Relaxed surfaces of Ge (P63/mmc)

Miller indices refer to the conventional cell with roughly a = 4.0 Å, c = 13.2 Å. A slab's termination, or an adsorbate's site, needn't be the most stable one. Unless it was free, the lattice is the bulk crystal's, which may come from another functional.

A (10-10) slab (Ge48), relaxed in r2SCAN:
48
Lattice="8.0076 0 0 0 13.1435 0 0 0 23.1464" pbc="T T F"
Ge 3.983 8.602 6.743
Ge 7.989 11.086 6.768
Ge 6.003 1.376 7.626
Ge 2.005 5.169 7.638
Ge 0.069 8.839 7.555
Ge 4.079 10.839 7.553
Ge 2.112 7.621 8.072
Ge 5.935 7.796 8.062
Ge 1.94 11.882 8.077
Ge 6.112 12.074 8.074
Ge 6.013 5.416 8.535
Ge 2.009 1.114 8.563
Ge 4.171 2.038 9.195
Ge 7.859 2.07 9.163
Ge 0.166 4.526 9.207
Ge 3.858 4.493 9.184
Ge 2.005 8.572 10.38
Ge 6.009 8.63 10.43
Ge 2.001 11.051 10.447
Ge 6.006 11.105 10.377
Ge 0.011 1.218 11.5
Ge 4.011 1.205 11.526
Ge 4.009 5.319 11.533
Ge 0.005 5.332 11.555
Ge 0 7.78 11.577
Ge 4.008 7.768 11.579
Ge 4.006 11.897 11.59
Ge 8.003 11.911 11.586
Ge 2.009 2.088 12.647
Ge 6.018 2.03 12.706
Ge 6.008 4.514 12.71
Ge 2.01 4.564 12.76
Ge 0.151 8.591 13.917
Ge 3.861 8.584 13.917
Ge 4.183 11.038 13.923
Ge 7.842 11.047 13.914
Ge 6.015 7.642 14.566
Ge 2.011 11.928 14.557
Ge 6.012 1.001 15.012
Ge 2.005 1.167 15.002
Ge 6.01 5.275 15.094
Ge 2.005 5.467 15.068
Ge 2.007 7.931 15.464
Ge 6.017 11.705 15.502
Ge 4.059 2.348 15.554
Ge 7.961 2.348 15.56
Ge 0.048 4.577 16.316
Ge 3.965 4.578 16.312

A (0001) slab (Ge8), relaxed in r2SCAN:
8
Lattice="4.0038 0 0 -2.0019 3.4674 0 0 0 24.5689" pbc="T T F"
Ge 2.002 1.156 6.951
Ge 0 0 7.715
Ge 0 0 10.21
Ge 0 2.312 11.037
Ge 0 2.312 13.532
Ge 0 0 14.359
Ge 0 0 16.854
Ge 2.002 1.156 17.618

A (10-11) slab (Ge32), relaxed in r2SCAN:
32
Lattice="4.0038 0 0 2.0019 13.5932 0 0 0 26.6857" pbc="T T F"
Ge 4.003 0.4 7.24
Ge 4.003 5.107 7.626
Ge 2.001 8.976 8.132
Ge 2.001 1.553 8.248
Ge 2.002 11.437 8.325
Ge 4.003 7.555 8.494
Ge 2.001 4.071 8.76
Ge 4.003 11.575 9.76
Ge 2.001 0.349 10.406
Ge 4.004 7.754 11.017
Ge 2.001 4.242 11.264
Ge 4.003 0.861 11.708
Ge 4.004 10.119 11.707
Ge 2.002 6.608 11.9
Ge 4.003 3.242 12.308
Ge 2.002 10.641 13.017
Ge 2.002 13.008 13.669
Ge 2.003 6.813 14.378
Ge 4.004 3.447 14.786
Ge 2.002 9.195 14.978
Ge 4.004 13.53 14.979
Ge 4.004 5.813 15.422
Ge 2.002 2.301 15.668
Ge 4.004 9.706 16.28
Ge 4.004 12.073 16.926
Ge 4.004 5.984 17.926
Ge 2.002 2.5 18.192
Ge 4.004 8.502 18.437
Ge 2.002 12.211 18.361
Ge 4.004 1.08 18.554
Ge 2.003 4.949 19.059
Ge 2.003 9.655 19.446

A (20-23) slab (Ge112), relaxed in r2SCAN with the first 48 atoms held:
112
Lattice="8.0076 0 0 2.0019 28.2704 0 0 0 24.7517" pbc="T T F"
Ge 4.004 0.204 10.174
Ge 8.008 0.204 10.174
Ge 2.002 3.696 10.313
Ge 6.006 3.696 10.313
Ge 4.004 7.165 10.443
Ge 8.008 7.165 10.443
Ge 4.004 13.361 10.409
Ge 8.008 13.361 10.409
Ge 4.004 2.505 11.085
Ge 8.008 2.505 11.085
Ge 2.002 24.579 11.119
Ge 6.006 24.579 11.119
Ge 2.002 5.974 11.215
Ge 6.006 5.974 11.215
Ge 4.004 9.466 11.353
Ge 8.008 9.466 11.353
Ge 2.002 13.701 11.786
Ge 6.006 13.701 11.786
Ge 4.004 17.193 11.925
Ge 8.008 17.193 11.925
Ge 2.002 26.858 12.021
Ge 6.006 26.858 12.021
Ge 2.002 20.662 12.055
Ge 6.006 20.662 12.055
Ge 2.002 9.806 12.731
Ge 6.006 9.806 12.731
Ge 2.002 16.002 12.697
Ge 6.006 16.002 12.697
Ge 4.004 19.471 12.827
Ge 8.008 19.471 12.827
Ge 2.002 22.963 12.965
Ge 6.006 22.963 12.965
Ge 4.004 27.198 13.398
Ge 8.008 27.198 13.398
Ge 4.004 2.42 13.537
Ge 8.008 2.42 13.537
Ge 2.002 12.085 13.633
Ge 6.006 12.085 13.633
Ge 2.002 5.889 13.667
Ge 6.006 5.889 13.667
Ge 2.002 1.229 14.309
Ge 6.006 1.229 14.309
Ge 4.004 23.304 14.343
Ge 8.008 23.304 14.343
Ge 4.004 4.698 14.439
Ge 8.008 4.698 14.439
Ge 2.002 8.19 14.578
Ge 6.006 8.19 14.578
Ge 7.944 5.138 6.66
Ge 1.923 8.799 6.754
Ge 5.329 1.657 6.893
Ge 5.991 13.68 7
Ge 2.969 1.75 7.644
Ge 4.015 5.26 7.692
Ge 6.084 8.735 7.683
Ge 3.383 25.774 7.682
Ge 6.053 3.91 7.839
Ge 1.914 3.989 7.801
Ge 1.983 13.634 7.837
Ge 8.141 7.382 7.935
Ge 3.865 7.677 7.93
Ge 1.987 11.033 8.123
Ge 6.006 11.157 8.106
Ge 1.978 18.4 8.215
Ge 4.13 14.761 8.403
Ge 7.849 14.76 8.391
Ge 8.03 21.908 8.409
Ge 8.933 26.006 8.435
Ge 7.975 28.263 8.706
Ge 3.979 28.03 8.762
Ge 5.976 18.293 9.137
Ge 3.832 17.138 9.347
Ge 8.128 17.133 9.334
Ge 3.911 21.811 9.338
Ge 3.985 11.093 9.542
Ge 1.827 20.555 9.524
Ge 8.012 11.094 9.554
Ge 6.113 20.728 9.557
Ge 8.007 24.11 9.716
Ge 3.984 24.25 9.703
Ge 8.012 12.551 15.035
Ge 4.023 12.417 15.051
Ge 1.889 15.936 15.195
Ge 6.175 16.108 15.229
Ge 3.999 25.571 15.196
Ge 8.012 25.573 15.212
Ge 4.091 14.853 15.415
Ge 4.166 19.524 15.403
Ge 7.875 19.536 15.421
Ge 2.019 18.373 15.614
Ge 4.024 8.657 16
Ge 7.989 8.399 16.051
Ge 7.074 10.662 16.311
Ge 7.981 14.754 16.343
Ge 3.859 21.899 16.35
Ge 8.145 21.912 16.36
Ge 6.021 18.263 16.537
Ge 5.994 25.645 16.609
Ge 2.008 25.504 16.668
Ge 5.877 0.723 16.815
Ge 2.137 1.022 16.821
Ge 3.917 4.418 16.949
Ge 8.061 4.495 16.914
Ge 5.997 23.039 16.912
Ge 6.02 3.144 17.052
Ge 4.976 6.653 17.106
Ge 4.624 10.903 17.084
Ge 2.091 27.931 17.082
Ge 2.008 22.976 17.757
Ge 7.321 6.746 17.853
Ge 5.935 27.872 17.985
Ge 1.942 3.27 18.104

A (10-13) slab (Ge32), relaxed in r2SCAN:
32
Lattice="4.0038 0 0 2.0019 16.7618 0 0 0 23.6931" pbc="T T F"
Ge 4.004 10.932 7.085
Ge 4.004 15.114 7.248
Ge 2.002 3.34 7.749
Ge 4.004 8.541 7.659
Ge 2.002 16.503 7.658
Ge 4.004 2.048 8.43
Ge 2.002 7.353 8.411
Ge 2.002 11.117 8.634
Ge 2.002 5.138 9.505
Ge 4.004 14.475 9.669
Ge 2.002 13.091 10.108
Ge 2.002 9.186 10.16
Ge 4.004 0.97 10.709
Ge 4.004 5.14 10.956
Ge 4.004 16.383 11.222
Ge 4.004 9.008 11.561
Ge 4.004 2.997 12.132
Ge 2.002 12.384 12.471
Ge 4.004 6.865 12.737
Ge 4.004 11.036 12.984
Ge 2.002 2.819 13.533
Ge 4.004 15.676 13.585
Ge 2.002 14.292 14.024
Ge 2.002 6.867 14.188
Ge 2.002 0.888 15.059
Ge 2.002 4.652 15.282
Ge 4.004 9.957 15.263
Ge 2.002 8.665 15.945
Ge 4.004 3.464 16.035
Ge 4.004 12.264 16.035
Ge 2.002 13.653 16.445
Ge 4.004 1.074 16.609

A (20-21) slab (Ge48), relaxed in r2SCAN:
48
Lattice="4.0038 0 0 2.0019 26.5148 0 0 0 24.2501" pbc="T T F"
Ge 4.007 8.124 7.01
Ge 2.007 4.618 7.451
Ge 4.011 26.378 7.687
Ge 4.006 10.303 7.935
Ge 2.005 7.041 8.011
Ge 4.01 1.178 8.41
Ge 4.005 21.61 8.365
Ge 4.009 3.691 8.595
Ge 2.004 11.56 8.568
Ge 2.003 14.049 8.6
Ge 4.004 24.088 8.93
Ge 2.002 20.644 9.494
Ge 2 18.178 9.57
Ge 4.005 14.498 9.992
Ge 2.001 24.449 10.291
Ge 2 7.772 10.4
Ge 4.002 16.995 10.354
Ge 4.002 0.337 10.709
Ge 1.998 10.233 10.742
Ge 4.003 4.334 11.059
Ge 4.001 6.762 11.401
Ge 2.001 1.053 11.904
Ge 4.001 10.895 12.027
Ge 2.003 20.776 12.045
Ge 2.001 3.471 12.205
Ge 4.006 13.353 12.223
Ge 2.003 23.195 12.346
Ge 4.006 17.486 12.849
Ge 4.005 19.913 13.191
Ge 2.005 14.014 13.508
Ge 4.006 23.911 13.541
Ge 2.004 16.476 13.85
Ge 4.006 7.253 13.896
Ge 4.004 26.314 13.959
Ge 4.003 9.749 14.259
Ge 2.004 6.07 14.68
Ge 2.002 3.603 14.756
Ge 4.004 0.16 15.32
Ge 2.001 10.199 15.65
Ge 2 12.688 15.682
Ge 3.999 20.557 15.655
Ge 3.998 23.07 15.84
Ge 4.003 2.638 15.885
Ge 1.999 17.207 16.239
Ge 4.001 13.945 16.315
Ge 1.995 24.384 16.563
Ge 1.996 19.629 16.799
Ge 4.001 16.123 17.24

A (20-21) slab (Ge48), relaxed in r2SCAN:
48
Lattice="4.0038 0 0 2.0019 26.5148 0 0 0 24.2501" pbc="T T F"
Ge 4.005 8.143 7.019
Ge 2.004 4.618 7.417
Ge 4.007 26.39 7.844
Ge 4.004 10.326 7.925
Ge 2.003 7.047 7.982
Ge 4.003 21.584 8.209
Ge 4.006 1.225 8.419
Ge 4.006 3.745 8.599
Ge 2.002 11.574 8.558
Ge 2.002 14.059 8.631
Ge 4.004 24.043 8.939
Ge 2.001 20.698 9.441
Ge 2.001 18.24 9.624
Ge 4.004 14.529 10.003
Ge 2.002 24.463 10.294
Ge 2.002 7.779 10.367
Ge 4.003 17.029 10.384
Ge 4.005 0.352 10.728
Ge 2.002 10.241 10.732
Ge 4.004 4.346 11.07
Ge 4.004 6.778 11.381
Ge 2.003 1.082 11.923
Ge 4.004 10.896 12.013
Ge 2.001 20.735 12.012
Ge 2.002 3.513 12.238
Ge 4.004 13.351 12.237
Ge 2.001 23.165 12.327
Ge 4.004 17.469 12.869
Ge 4.003 19.902 13.18
Ge 2.002 14.007 13.518
Ge 4.003 23.896 13.522
Ge 4.004 7.219 13.866
Ge 2.002 16.468 13.883
Ge 4.004 26.299 13.956
Ge 4.004 9.719 14.247
Ge 2.003 6.007 14.626
Ge 2.002 3.55 14.809
Ge 4.003 0.205 15.311
Ge 2.002 10.189 15.619
Ge 2.002 12.674 15.692
Ge 4.002 20.503 15.651
Ge 4.001 23.022 15.831
Ge 4.004 2.663 16.041
Ge 4.003 13.922 16.326
Ge 2.001 17.201 16.268
Ge 1.999 24.372 16.406
Ge 2 19.629 16.833
Ge 4.003 16.105 17.231

A (10-12) slab (Ge32), relaxed in r2SCAN with the first 11 atoms held:
32
Lattice="4.0038 0 0 0 14.8608 0 0 0 26.1669" pbc="T T F"
Ge 2.002 5.278 11.16
Ge 0 12.708 11.16
Ge 0 8.734 11.677
Ge 2.002 12.897 12.567
Ge 0 1.493 13.083
Ge 2.002 8.923 13.083
Ge 2.002 4.927 13.589
Ge 2.002 0.225 13.722
Ge 0 3.66 14.227
Ge 2.002 11.09 14.227
Ge 2.002 7.116 14.744
Ge 2.002 8.789 7.272
Ge 2.002 3.749 7.531
Ge 0 5.15 7.776
Ge 0 7.553 7.99
Ge 2.002 13.452 8.273
Ge 2.002 10.858 8.68
Ge 0 14.411 9.397
Ge 2.002 3.11 9.945
Ge 0 10.57 10.058
Ge 0 6.561 10.445
Ge 0 1.797 10.576
Ge 0 11.395 15.672
Ge 0 7.246 16.102
Ge 2.002 14.494 16.166
Ge 0 3.371 16.743
Ge 2.002 1.973 16.816
Ge 0 13.395 17.201
Ge 0 9.481 17.318
Ge 0 5.597 17.906
Ge 2.002 8.433 18.252
Ge 2.002 6.163 19.333

A (10-12) slab (Ge32), relaxed in r2SCAN with the first 11 atoms held:
32
Lattice="4.0038 0 0 0 14.8608 0 0 0 26.1669" pbc="T T F"
Ge 2.002 5.278 11.16
Ge 0 12.708 11.16
Ge 0 8.734 11.677
Ge 2.002 12.897 12.567
Ge 0 1.493 13.083
Ge 2.002 8.923 13.083
Ge 2.002 4.927 13.589
Ge 2.002 0.225 13.722
Ge 0 3.66 14.227
Ge 2.002 11.09 14.227
Ge 2.002 7.116 14.744
Ge 2.002 8.784 7.148
Ge 2.002 3.775 7.528
Ge 0 5.184 7.782
Ge 0 7.588 7.973
Ge 2.002 13.388 8.368
Ge 2.002 10.786 8.667
Ge 0 14.427 9.396
Ge 2.002 3.119 9.932
Ge 0 10.571 10.061
Ge 0 6.559 10.428
Ge 0 1.817 10.58
Ge 0 11.397 15.671
Ge 0 7.25 16.104
Ge 2.002 14.502 16.17
Ge 0 3.374 16.746
Ge 2.002 1.979 16.822
Ge 0 13.404 17.192
Ge 0 9.484 17.317
Ge 0 5.601 17.909
Ge 2.002 8.435 18.258
Ge 2.002 6.168 19.34

A (11-20) slab (Ge48), relaxed in r2SCAN:
48
Lattice="6.9348 0 0 0 13.1435 0 0 0 23.9096" pbc="T T F"
Ge 6.702 1.359 6.54
Ge 0.248 7.931 6.54
Ge 2.397 4.478 6.789
Ge 4.553 11.05 6.789
Ge 0.306 5.602 7.316
Ge 6.644 12.174 7.316
Ge 1.856 2.237 7.471
Ge 5.094 8.809 7.471
Ge 5.814 2.039 8.829
Ge 1.136 8.61 8.829
Ge 3.486 1.192 8.933
Ge 5.746 4.514 8.895
Ge 3.421 5.317 8.908
Ge 3.464 7.764 8.933
Ge 1.204 11.086 8.895
Ge 3.529 11.889 8.908
Ge 6.915 1.229 10.889
Ge 2.303 2.033 10.943
Ge 2.319 4.505 10.947
Ge 0.013 5.347 10.901
Ge 0.035 7.801 10.889
Ge 4.647 8.605 10.943
Ge 4.631 11.076 10.947
Ge 0.003 11.919 10.901
Ge 5.786 2.058 12.909
Ge 5.771 4.529 12.912
Ge 1.164 8.63 12.909
Ge 1.179 11.101 12.912
Ge 3.48 1.215 12.955
Ge 3.447 5.333 12.967
Ge 3.47 7.787 12.955
Ge 3.502 11.905 12.967
Ge 6.888 1.245 14.948
Ge 0.019 5.37 14.923
Ge 0.062 7.817 14.948
Ge 6.931 11.942 14.923
Ge 2.279 2.048 14.961
Ge 2.346 4.524 15.027
Ge 4.671 8.62 14.961
Ge 4.604 11.096 15.027
Ge 5.324 4.326 16.385
Ge 1.626 10.897 16.385
Ge 3.773 0.961 16.54
Ge 3.177 7.532 16.54
Ge 5.865 2.084 17.067
Ge 1.085 8.656 17.067
Ge 3.234 5.203 17.316
Ge 3.716 11.775 17.316

A (11-24) slab (Ge48), relaxed in r2SCAN:
48
Lattice="6.9348 0 0 0 15.3907 0 0 0 22.8826" pbc="T T F"
Ge 6.089 3.414 6.72
Ge 0.846 11.109 6.72
Ge 6.801 5.963 6.782
Ge 0.134 13.658 6.782
Ge 3.924 3.405 7.801
Ge 4.949 7.104 7.809
Ge 3.011 11.101 7.801
Ge 1.986 14.8 7.809
Ge 2.269 1.745 8.646
Ge 4.665 9.441 8.646
Ge 3.243 5.594 8.661
Ge 3.692 13.29 8.661
Ge 6.882 2.626 8.988
Ge 0.053 10.321 8.988
Ge 0.913 6.326 9.056
Ge 6.022 14.022 9.056
Ge 5.843 0.792 10.251
Ge 1.092 8.488 10.251
Ge 6.9 4.568 10.477
Ge 0.034 12.263 10.477
Ge 3.51 1.444 10.781
Ge 4.558 5.274 10.797
Ge 3.424 9.139 10.781
Ge 2.376 12.969 10.797
Ge 3.424 3.531 12.102
Ge 4.558 7.397 12.086
Ge 3.51 11.227 12.102
Ge 2.376 15.092 12.086
Ge 0.034 0.407 12.406
Ge 6.9 8.102 12.406
Ge 1.092 4.183 12.632
Ge 5.843 11.878 12.632
Ge 0.913 6.344 13.827
Ge 6.022 14.039 13.827
Ge 0.053 2.349 13.895
Ge 6.882 10.045 13.895
Ge 4.665 3.23 14.236
Ge 3.243 7.076 14.221
Ge 2.269 10.925 14.236
Ge 3.692 14.772 14.221
Ge 3.011 1.57 15.082
Ge 4.949 5.566 15.074
Ge 3.924 9.265 15.082
Ge 1.986 13.262 15.074
Ge 6.801 6.707 16.101
Ge 0.134 14.403 16.101
Ge 0.846 1.561 16.163
Ge 6.089 9.257 16.163

A (21-30) slab (Ge64), relaxed in r2SCAN:
64
Lattice="10.5931 0 0 0 13.1435 0 0 0 24.3845" pbc="T T F"
Ge 10.514 0.277 7.118
Ge 10.514 6.295 7.118
Ge 1.555 2.03 7.808
Ge 1.555 4.541 7.808
Ge 7.139 7.914 7.847
Ge 7.139 11.802 7.847
Ge 4.829 8.685 8.233
Ge 4.829 11.03 8.233
Ge 7.022 0.96 8.674
Ge 9.264 2.003 8.675
Ge 9.264 4.569 8.675
Ge 7.022 5.612 8.674
Ge 0.666 8.453 8.781
Ge 0.666 11.262 8.781
Ge 2.958 7.81 9.514
Ge 2.958 11.905 9.514
Ge 3.014 1.223 9.612
Ge 3.014 5.349 9.612
Ge 5.307 2.052 10.051
Ge 5.307 4.52 10.051
Ge 7.573 8.581 10.28
Ge 7.573 11.135 10.28
Ge 9.888 7.847 10.767
Ge 9.888 11.868 10.767
Ge 9.848 1.191 10.938
Ge 9.848 5.381 10.938
Ge 1.517 2.049 11.402
Ge 1.517 4.523 11.402
Ge 3.761 8.613 11.708
Ge 3.761 11.102 11.708
Ge 6.058 7.8 12.099
Ge 6.058 11.915 12.099
Ge 6.048 1.228 12.286
Ge 6.048 5.343 12.286
Ge 8.346 2.041 12.676
Ge 8.346 4.53 12.676
Ge 10.589 8.62 12.982
Ge 10.589 11.095 12.982
Ge 2.259 7.763 13.447
Ge 2.259 11.953 13.447
Ge 2.219 1.275 13.618
Ge 2.219 5.296 13.618
Ge 4.533 2.009 14.105
Ge 4.533 4.563 14.105
Ge 6.8 8.624 14.333
Ge 6.8 11.092 14.333
Ge 9.092 7.795 14.773
Ge 9.092 11.921 14.773
Ge 9.149 1.238 14.871
Ge 9.149 5.334 14.871
Ge 0.848 1.881 15.604
Ge 0.848 4.69 15.604
Ge 5.085 7.532 15.71
Ge 2.843 8.575 15.71
Ge 2.843 11.141 15.71
Ge 5.085 12.183 15.71
Ge 7.277 2.113 16.152
Ge 7.277 4.458 16.152
Ge 4.968 1.342 16.537
Ge 4.968 5.23 16.537
Ge 10.551 8.602 16.576
Ge 10.551 11.113 16.576
Ge 1.593 6.849 17.266
Ge 1.593 12.866 17.266

A (11-21) slab (Ge48), relaxed in r2SCAN:
48
Lattice="6.9348 0 0 3.4674 13.2951 0 0 0 25.4055" pbc="T T F"
Ge 0.077 0.265 7.041
Ge 2.257 4.333 7.274
Ge 1.77 1.936 7.73
Ge 7.096 8.002 7.662
Ge 7.195 5.532 8.04
Ge 4.564 11.33 8.336
Ge 4.845 8.86 8.365
Ge 7.033 11.699 8.369
Ge 3.543 0.784 8.97
Ge 5.912 1.591 8.99
Ge 5.745 4.075 9.359
Ge 3.411 4.941 9.446
Ge 3.456 7.412 9.841
Ge 8.07 8.245 9.986
Ge 8.083 10.699 10.345
Ge 3.466 11.494 10.551
Ge 6.941 0.615 10.989
Ge 2.335 1.416 11.081
Ge 2.327 3.879 11.408
Ge 6.928 4.659 11.496
Ge 6.947 7.088 11.862
Ge 4.629 7.901 11.983
Ge 4.63 10.341 12.344
Ge 6.927 11.19 12.473
Ge 3.475 0.296 12.932
Ge 5.772 1.145 13.061
Ge 5.773 3.586 13.422
Ge 3.455 4.398 13.544
Ge 3.474 6.827 13.909
Ge 8.075 7.607 13.998
Ge 8.067 10.071 14.325
Ge 3.461 10.871 14.417
Ge 3.469 13.288 14.854
Ge 2.32 0.787 15.061
Ge 2.333 3.241 15.419
Ge 6.946 4.075 15.565
Ge 6.991 6.545 15.959
Ge 4.657 7.411 16.046
Ge 4.49 9.895 16.415
Ge 6.859 10.703 16.436
Ge 5.557 2.626 17.041
Ge 6.836 13.082 17.037
Ge 5.838 0.156 17.069
Ge 3.208 5.955 17.365
Ge 3.306 3.485 17.744
Ge 8.632 9.55 17.676
Ge 8.146 7.154 18.131
Ge 3.391 11.222 18.365

A (11-23) slab (Ge48), relaxed in r2SCAN:
48
Lattice="6.9348 0 0 3.4674 14.4507 0 0 0 24.7169" pbc="T T F"
Ge 0.211 0.667 6.829
Ge 4.342 12.55 7.046
Ge 3.377 7.101 7.699
Ge 2.041 1.939 7.809
Ge 6.534 12.583 8.06
Ge 2.468 4.434 8.266
Ge 8.461 8.513 8.535
Ge 3.703 0.396 8.751
Ge 6.053 1.095 9.053
Ge 8.151 10.952 9.113
Ge 7.209 4.907 9.156
Ge 3.551 11.833 9.345
Ge 6.787 7.194 9.709
Ge 4.386 7.804 9.965
Ge 5.79 3.268 10.189
Ge 3.47 4.078 10.527
Ge 3.527 13.932 10.608
Ge 4.551 10.135 10.839
Ge 2.389 0.196 10.908
Ge 6.901 10.823 11.277
Ge 3.446 6.256 11.648
Ge 2.339 2.445 11.945
Ge 8.046 7.022 11.896
Ge 6.973 3.218 12.372
Ge 6.959 13.03 12.388
Ge 9.274 13.795 12.736
Ge 8.018 9.31 12.862
Ge 3.435 10.048 13.047
Ge 6.901 5.459 13.418
Ge 5.839 1.576 13.806
Ge 4.56 6.181 13.861
Ge 3.513 2.331 14.087
Ge 3.518 12.231 14.175
Ge 5.878 12.848 14.598
Ge 4.431 8.523 14.716
Ge 6.774 9.277 15.048
Ge 3.535 4.452 15.308
Ge 2.562 0.659 15.59
Ge 8.148 5.353 15.582
Ge 7.152 1.368 15.95
Ge 8.447 7.834 16.092
Ge 9.185 11.719 16.233
Ge 6.718 11.361 16.377
Ge 6.523 3.673 16.568
Ge 3.35 9.285 16.948
Ge 9.065 14.149 16.941
Ge 4.344 3.721 17.602
Ge 3.761 1.105 17.731
